Relaxed structures from a DFT study of gaseous NbF5(AsH3); name: (arsine)pentafluoroniobium

They can include metastable forms and fragments. An ion may have rearranged or come apart. Learned potentials proposed many of the starting structures.

The neutral form of NbF5(AsH3) (1 As, 5 F, 3 H and 1 Nb atoms, singlet), relaxed in ωB97X-D3(BJ):
10
pbc="F F F"
Nb 0.239 0.032 1.272
F 1.909 -0.537 0.644
F -0.378 -1.724 1.06
F -1.546 0.6 1.265
F 0.57 0.039 3.081
F 0.737 1.781 0.833
As -0.28 -0.027 -1.509
H 0.42 -1.063 -2.337
H -1.687 -0.282 -1.962
H 0.017 1.18 -2.348

The cation of NbF5(AsH3) (1 As, 5 F, 3 H and 1 Nb atoms, charge +1, doublet), relaxed in ωB97X-D3(BJ):
10
pbc="F F F"
Nb 1.71 0.226 -0.82
F 2.385 0.869 0.74
F -0.044 0.146 0.111
F 3.314 0.263 -1.683
F 1.506 -1.569 -1.049
F 0.913 1.376 -1.981
As -2.226 -0.408 0.866
H -3.567 -1.083 0.763
H -2.439 1.063 0.946
H -1.552 -0.883 2.106

The anion of NbF5(AsH3) (1 As, 5 F, 3 H and 1 Nb atoms, charge -1, doublet), relaxed in ωB97X-D3(BJ):
10
pbc="F F F"
Nb 0.161 -0.537 1.114
F -1.643 0.095 1.669
F 0.877 1.206 1.471
F -0.664 -1.875 0
F 0.386 -1.472 2.791
F 1.956 -1.143 0.503
As -0.187 0.698 -1.356
H 0.377 2.057 -1.701
H -1.574 0.97 -1.894
H 0.314 0 -2.598

The neutral form of NbF4(AsH3) (1 As, 4 F, 3 H and 1 Nb atoms, doublet), relaxed in ωB97X-D3(BJ):
9
pbc="F F F"
Nb -0.344 0.749 1.079
F -0.431 2.069 -0.253
F -1.571 -0.646 1.396
F -0.841 1.979 2.434
F 1.251 0.04 1.796
As 0.345 -0.754 -1.169
H 1.44 -0.255 -2.066
H -0.686 -1.02 -2.227
H 0.835 -2.161 -0.99

The cation of NbF4(AsH3) (1 As, 4 F, 3 H and 1 Nb atoms, charge +1, singlet), relaxed in ωB97X-D3(BJ):
9
pbc="F F F"
Nb -0.49 0.431 1.191
F 1.112 -0.168 1.774
F -1.761 -0.795 0.802
F -0.528 2.007 0.305
F -1.16 1.006 2.773
As 0.529 -0.463 -1.277
H 1.815 0.153 -1.726
H 0.833 -1.923 -1.376
H -0.35 -0.247 -2.466

The anion of NbF4(AsH3) (1 As, 4 F, 3 H and 1 Nb atoms, charge -1, singlet), relaxed in ωB97X-D3(BJ):
9
pbc="F F F"
Nb -0.208 0.678 1.802
F -0.389 1.29 -0.017
F -0.282 -0.185 3.51
F -1.373 2.074 2.406
F 1.223 -0.48 1.246
As 0.406 -0.291 -2.465
H -0.999 -0.649 -2.039
H 1.042 -0.834 -1.21
H 0.58 -1.603 -3.233
